Relaxed structures: CuZn(110) on Ta2C(01−11) (anti-CdI2 structure)

The metal film is strained to fit the substrate, and the learned potential PET-MAD placed it. DFT then relaxed the substrate's upper half and the film's two nearest planes, with the rest of the film rigid.

The substrate's slab alone (16 C and 32 Ta atoms), relaxed in r2SCAN+rVV10:
48
Lattice="1.5514 5.6171 0 -10.8599 5.6171 0 0 0 26.9035" pbc="T T F"
C -3.103 2.546 5.5
C 0 2.546 5.5
C -7.757 8.163 5.5
C -4.654 8.163 5.5
Ta -1.551 1.054 5.564
Ta -9.308 6.671 5.564
Ta -6.205 6.671 5.564
Ta -3.102 6.671 5.564
Ta -7.757 4.025 5.847
Ta -4.654 4.025 5.847
Ta -1.551 4.025 5.847
Ta -9.308 9.642 5.847
Ta -3.103 2.325 7.819
Ta 0 2.325 7.819
Ta -7.757 7.942 7.819
Ta -4.654 7.942 7.819
C -4.654 3.856 7.987
C -1.551 3.856 7.987
C -9.309 9.473 7.987
C -6.206 9.473 7.987
Ta -9.309 5.385 8.175
Ta -6.206 5.385 8.175
Ta -3.103 5.385 8.175
Ta 0 5.385 8.175
Ta -4.654 3.613 10.16
Ta -1.551 3.613 10.16
Ta -9.309 9.23 10.16
Ta -6.206 9.23 10.16
C -9.309 5.142 10.347
C -6.206 5.142 10.347
C -3.103 5.142 10.347
C 0 5.142 10.347
Ta 0 1.056 10.515
Ta -7.757 6.674 10.515
Ta -4.654 6.674 10.515
Ta -1.551 6.674 10.515
Ta -9.308 4.973 12.488
Ta -6.205 4.973 12.488
Ta -3.103 4.973 12.488
Ta 0 4.973 12.488
C 0 0.836 12.835
Ta -1.551 2.327 12.77
C -7.757 6.453 12.835
C -4.654 6.453 12.835
C -1.551 6.453 12.835
Ta -9.309 7.945 12.77
Ta -6.206 7.945 12.77
Ta -3.103 7.945 12.77

The strained film alone (24 Cu and 24 Zn atoms), relaxed in r2SCAN+rVV10:
48
Lattice="1.5514 5.6171 0 -10.8599 5.6171 0 0 0 26.9035" pbc="T T F"
Zn -1.352 1.752 14.886
Zn -0.576 4.56 14.886
Zn -4.455 5.496 14.886
Zn -8.334 6.433 14.886
Zn -3.679 8.305 14.886
Zn -7.558 9.241 14.886
Cu -2.904 3.623 15.101
Cu -6.782 4.56 15.101
Cu -2.128 6.432 15.101
Cu -6.006 7.368 15.101
Cu -9.885 8.304 15.101
Cu -9.109 11.113 15.101
Zn -3.29 2.218 17.128
Cu -0.962 3.154 17.079
Cu -4.841 4.09 17.079
Cu -8.719 5.026 17.079
Zn -2.514 5.027 17.128
Zn -6.393 5.963 17.128
Cu -0.187 5.963 17.079
Zn -10.271 6.899 17.128
Cu -4.065 6.899 17.079
Cu -7.944 7.835 17.079
Zn -5.617 8.772 17.128
Zn -9.496 9.708 17.128
Zn -1.348 1.749 19.172
Cu -2.899 3.621 19.172
Cu -6.778 4.558 19.172
Zn -0.572 4.558 19.172
Zn -4.45 5.494 19.172
Zn -8.329 6.43 19.172
Cu -2.123 6.43 19.172
Cu -6.002 7.366 19.172
Cu -9.88 8.302 19.172
Zn -3.675 8.302 19.172
Zn -7.553 9.239 19.172
Cu -9.105 11.111 19.172
Zn -3.287 2.217 21.227
Cu -0.96 3.153 21.227
Cu -4.838 4.09 21.227
Cu -8.717 5.026 21.227
Zn -2.511 5.026 21.227
Zn -6.39 5.962 21.227
Cu -0.184 5.962 21.227
Zn -10.268 6.898 21.227
Cu -4.063 6.898 21.227
Cu -7.941 7.834 21.227
Zn -5.614 8.771 21.227
Zn -9.493 9.707 21.227
